Relaxed structures: R3m InSe(0001) on P63/m Ca5P3O12F(11-20)

8 cells of InSe(0001) on 1 of Ca5P3O12F(11-20), with [10-10] along [0001]; the film is strained by +0.3% and −1.5% in the plane and +0.5% along its normal. The learned potential PET-MAD placed the film on the substrate, for up to three pairs of terminations. DFT then relaxed up to 6 Å on each side of the interface, with the rest of the substrate held and the rest of the film rigid, and the same atoms of each slab alone.

The interface (40 Ca, 8 F, 48 In, 96 O, 24 P and 48 Se atoms), relaxed in r2SCAN+rVV10:
264
Lattice="6.8595 0 0 0 16.1424 0 0 0 57.6" pbc="T T F"
O 1.608 7.064 7.08
F 5.157 16.054 7.632
Ca 0.272 5.38 7.831
Ca 0.194 10.875 7.764
O 1.571 12.488 8.011
O 2.693 2.258 8.211
O 0.263 3.023 8.238
O 1.627 9.355 8.197
P 1.679 7.835 8.388
Ca 4.992 1.927 8.566
O 5.145 11.889 8.642
Ca 5.108 14.261 8.835
P 1.65 3.094 8.953
O 5.214 5.466 9.008
O 1.976 4.596 9.067
O 0.422 7.361 9.232
O 2.879 7.522 9.303
P 1.681 13.288 9.297
O 2.904 14.223 9.306
O 0.433 14.187 9.48
Ca 1.7 0.15 9.763
Ca 5.044 7.872 9.899
O 6.422 10.185 9.892
P 5.138 11.068 9.961
O 3.991 10.072 10.1
O 6.323 0.701 10.209
O 3.85 0.718 10.343
O 1.571 2.513 10.398
O 4.938 3.361 10.444
P 5.157 4.889 10.423
O 1.762 12.383 10.565
Ca 1.783 9.987 10.782
Ca 1.785 6.074 10.896
P 5.128 0.262 11.06
O 6.467 5.174 11.201
O 4.038 5.598 11.223
O 5.167 12.024 11.17
O 5.116 14.877 11.247
O 1.719 15.146 11.787
Ca 3.377 2.641 12.049
Ca 6.834 2.762 12.034
Ca 0.017 13.444 12.018
F 1.757 8.082 12.051
F 5.291 8.092 12.095
Ca 3.42 13.42 12.061
O 5.183 1.012 12.398
O 1.743 4.167 12.823
O 0.485 10.831 12.817
O 2.962 10.846 12.832
O 1.715 1.277 12.931
Ca 5.145 10.078 13.138
P 1.715 15.9 13.135
Ca 5.145 6.124 13.242
O 5.145 3.774 13.393
P 1.715 11.287 13.625
O 1.715 12.829 13.659
O 5.145 13.509 13.714
O 0.478 15.449 13.926
O 2.952 15.449 13.926
P 1.715 5.098 14.046
O 0.478 6.008 14.041
O 2.952 6.008 14.041
Ca 1.715 8.131 14.332
Ca 5.145 16.082 14.426
O 3.907 2.063 14.716
O 6.382 2.063 14.716
P 5.145 2.974 14.711
O 3.907 8.765 14.831
O 6.382 8.765 14.831
O 1.715 10.704 15.043
O 5.145 11.384 15.098
P 5.145 12.926 15.132
O 1.715 4.298 15.364
Ca 1.715 1.947 15.515
P 5.145 8.314 15.622
Ca 1.715 14.135 15.619
O 5.145 6.794 15.826
O 5.145 3.91 15.926
O 3.907 13.386 15.918
O 6.382 13.386 15.918
O 1.715 7.086 16.443
F 1.715 0 16.709
F 5.145 0 16.709
Ca 3.434 5.381 16.709
Ca 6.855 5.381 16.709
Ca 0.005 10.762 16.709
Ca 3.425 10.762 16.709
O 5.145 9.056 16.975
O 0.478 2.757 17.499
O 2.952 2.757 17.499
O 1.715 12.232 17.491
O 1.715 9.348 17.591
Ca 5.145 2.007 17.798
P 1.715 7.828 17.795
Ca 5.145 14.195 17.902
O 5.145 11.845 18.053
P 1.715 3.216 18.285
O 1.715 4.758 18.319
O 5.145 5.438 18.374
O 0.478 7.378 18.586
O 2.952 7.378 18.586
P 1.715 13.169 18.706
O 0.478 14.079 18.701
O 2.952 14.079 18.701
Ca 1.715 0.06 18.992
Ca 5.145 8.011 19.086
O 3.907 10.134 19.376
O 6.382 10.134 19.376
P 5.145 11.045 19.371
O 3.907 0.693 19.491
O 6.382 0.693 19.491
O 1.715 2.633 19.703
O 5.145 3.313 19.758
P 5.145 4.855 19.792
O 1.715 12.369 20.024
Ca 1.715 10.018 20.175
P 5.145 0.243 20.282
Ca 1.715 6.064 20.279
O 5.127 14.863 20.466
O 3.914 5.308 20.601
O 6.394 5.291 20.588
O 5.17 11.976 20.595
O 1.78 15.145 21.039
F 1.845 8.052 21.329
Ca 6.806 13.522 21.344
Ca 0.001 2.721 21.36
Ca 3.451 2.709 21.372
F 5.183 8.056 21.37
Ca 3.402 13.384 21.368
O 5.145 0.986 21.637
O 1.712 1.28 22.192
O 0.595 10.564 22.16
O 3.028 10.988 22.226
O 1.758 4.129 22.256
P 1.712 15.894 22.378
Ca 5.217 10.091 22.492
Ca 5.222 6.128 22.643
O 5.179 3.718 22.794
P 1.701 11.26 22.98
O 1.48 12.789 22.965
O 4.997 13.651 22.996
O 0.423 15.436 23.076
O 0.566 6.056 23.349
O 2.891 15.463 23.256
P 1.73 5.075 23.476
O 2.999 5.979 23.547
Ca 1.631 8.242 23.523
Ca 5.143 16.019 23.684
O 6.383 1.949 24.097
O 3.918 1.966 24.059
P 5.161 2.891 24.118
O 6.323 8.645 24.071
O 3.866 8.822 24.163
O 1.739 10.676 24.391
O 5.425 11.596 24.36
P 5.053 13.087 24.444
Ca 1.716 1.893 24.606
O 1.757 4.244 24.784
Ca 1.529 14.2 24.838
P 5.126 8.334 24.982
O 3.654 13.139 25.131
O 5.064 6.825 25.202
O 6.05 13.976 25.199
O 5.131 3.794 25.332
Ca 3.664 10.787 25.526
Ca 3.625 5.293 25.728
F 1.677 0.057 25.813
O 5.087 9.138 26.282
Se 0.325 1.454 28.195
Se 0.358 5.458 28.174
Se 0.416 9.496 28.165
Se 0.4 13.542 28.207
Se 3.798 15.554 28.168
Se 3.729 3.453 28.324
Se 3.728 7.409 28.296
Se 3.807 11.512 28.436
In 6.107 7.493 29.439
In 2.609 1.359 29.497
In 6.103 3.459 29.497
In 6.216 11.496 29.509
In 2.657 13.617 29.543
In 6.078 15.559 29.472
In 2.573 5.453 29.618
In 2.611 9.444 29.578
In 2.662 1.423 32.294
In 6.098 3.451 32.293
In 6.098 7.483 32.265
In 2.668 9.491 32.331
In 6.108 11.515 32.3
In 2.667 13.543 32.315
In 6.098 15.552 32.281
In 2.658 5.459 32.353
Se 0.363 1.427 33.584
Se 3.793 3.445 33.584
Se 0.363 5.462 33.584
Se 3.793 7.48 33.584
Se 0.363 9.498 33.584
Se 3.793 11.516 33.584
Se 0.363 13.534 33.584
Se 3.793 15.551 33.584
Se 4.932 1.43 36.705
Se 1.502 3.447 36.705
Se 4.932 5.465 36.705
Se 1.502 7.483 36.705
Se 4.932 9.501 36.705
Se 1.502 11.518 36.705
Se 4.932 13.536 36.705
Se 1.502 15.554 36.705
In 0.374 1.429 37.987
In 3.804 3.447 37.987
In 0.374 5.465 37.987
In 3.804 7.483 37.987
In 0.374 9.501 37.987
In 3.804 11.518 37.987
In 0.374 13.536 37.987
In 3.804 15.554 37.987
In 0.377 1.426 40.773
In 3.807 3.444 40.773
In 0.377 5.462 40.773
In 3.807 7.48 40.773
In 0.377 9.498 40.773
In 3.807 11.515 40.773
In 0.377 13.533 40.773
In 3.807 15.551 40.773
Se 4.936 1.427 42.057
Se 1.506 3.445 42.057
Se 4.936 5.462 42.057
Se 1.506 7.48 42.057
Se 4.936 9.498 42.057
Se 1.506 11.516 42.057
Se 4.936 13.534 42.057
Se 1.506 15.551 42.057
Se 2.645 1.43 45.179
Se 6.075 3.447 45.179
Se 2.645 5.465 45.179
Se 6.075 7.483 45.179
Se 2.645 9.501 45.179
Se 6.075 11.518 45.179
Se 2.645 13.536 45.179
Se 6.075 15.554 45.179
In 4.947 1.429 46.46
In 1.518 3.447 46.46
In 4.947 5.465 46.46
In 1.518 7.483 46.46
In 4.947 9.501 46.46
In 1.518 11.518 46.46
In 4.947 13.536 46.46
In 1.518 15.554 46.46
In 4.953 1.424 49.253
In 1.524 3.442 49.253
In 4.953 5.46 49.253
In 1.524 7.477 49.253
In 4.953 9.495 49.253
In 1.524 11.513 49.253
In 4.953 13.531 49.253
In 1.524 15.549 49.253
Se 2.651 1.424 50.539
Se 6.081 3.442 50.539
Se 2.651 5.46 50.539
Se 6.081 7.477 50.539
Se 2.651 9.495 50.539
Se 6.081 11.513 50.539
Se 2.651 13.531 50.539
Se 6.081 15.549 50.539

The strained slab of R3m InSe(0001) alone (48 In and 48 Se atoms), relaxed in r2SCAN+rVV10:
96
Lattice="6.8595 0 0 0 16.1424 0 0 0 35.84" pbc="T T F"
Se 0.39 1.456 6.765
Se 3.819 3.474 6.765
Se 0.388 5.49 6.765
Se 3.818 7.508 6.766
Se 0.388 9.527 6.768
Se 3.818 11.543 6.764
Se 0.391 13.564 6.765
Se 3.818 15.581 6.766
In 2.692 13.562 8.05
In 2.691 1.457 8.051
In 6.121 3.472 8.051
In 2.69 5.489 8.05
In 6.12 7.508 8.051
In 2.69 9.526 8.05
In 6.121 11.547 8.051
In 6.121 15.58 8.051
In 2.684 1.46 10.842
In 6.114 3.478 10.842
In 2.684 5.496 10.842
In 6.114 7.514 10.842
In 2.683 9.531 10.841
In 6.114 11.55 10.842
In 2.684 13.568 10.841
In 6.113 15.585 10.841
Se 0.38 1.461 12.12
Se 3.81 3.479 12.12
Se 0.38 5.497 12.12
Se 3.81 7.514 12.12
Se 0.38 9.532 12.12
Se 3.81 11.55 12.12
Se 0.38 13.568 12.12
Se 3.81 15.586 12.12
Se 4.949 1.464 15.242
Se 1.519 3.482 15.242
Se 4.949 5.499 15.242
Se 1.519 7.517 15.242
Se 4.949 9.535 15.242
Se 1.519 11.553 15.242
Se 4.949 13.57 15.242
Se 1.519 15.588 15.242
In 0.392 1.464 16.524
In 3.821 3.482 16.524
In 0.392 5.499 16.524
In 3.821 7.517 16.524
In 0.392 9.535 16.524
In 3.821 11.553 16.524
In 0.392 13.57 16.524
In 3.821 15.588 16.524
In 0.394 1.46 19.31
In 3.824 3.478 19.31
In 0.394 5.496 19.31
In 3.824 7.514 19.31
In 0.394 9.532 19.31
In 3.824 11.55 19.31
In 0.394 13.567 19.31
In 3.824 15.585 19.31
Se 4.953 1.461 20.593
Se 1.524 3.479 20.593
Se 4.953 5.497 20.593
Se 1.524 7.514 20.593
Se 4.953 9.532 20.593
Se 1.524 11.55 20.593
Se 4.953 13.568 20.593
Se 1.524 15.586 20.593
Se 2.663 1.464 23.715
Se 6.092 3.482 23.715
Se 2.663 5.499 23.715
Se 6.092 7.517 23.715
Se 2.663 9.535 23.715
Se 6.092 11.553 23.715
Se 2.663 13.57 23.715
Se 6.092 15.588 23.715
In 4.965 1.464 24.997
In 1.535 3.482 24.997
In 4.965 5.499 24.997
In 1.535 7.517 24.997
In 4.965 9.535 24.997
In 1.535 11.553 24.997
In 4.965 13.57 24.997
In 1.535 15.588 24.997
In 4.971 1.458 27.79
In 1.541 3.476 27.79
In 4.971 5.494 27.79
In 1.541 7.512 27.79
In 4.971 9.529 27.79
In 1.541 11.547 27.79
In 4.971 13.565 27.79
In 1.541 15.583 27.79
Se 2.669 1.458 29.076
Se 6.098 3.476 29.076
Se 2.669 5.494 29.076
Se 6.098 7.512 29.076
Se 2.669 9.53 29.076
Se 6.098 11.547 29.076
Se 2.669 13.565 29.076
Se 6.098 15.583 29.076
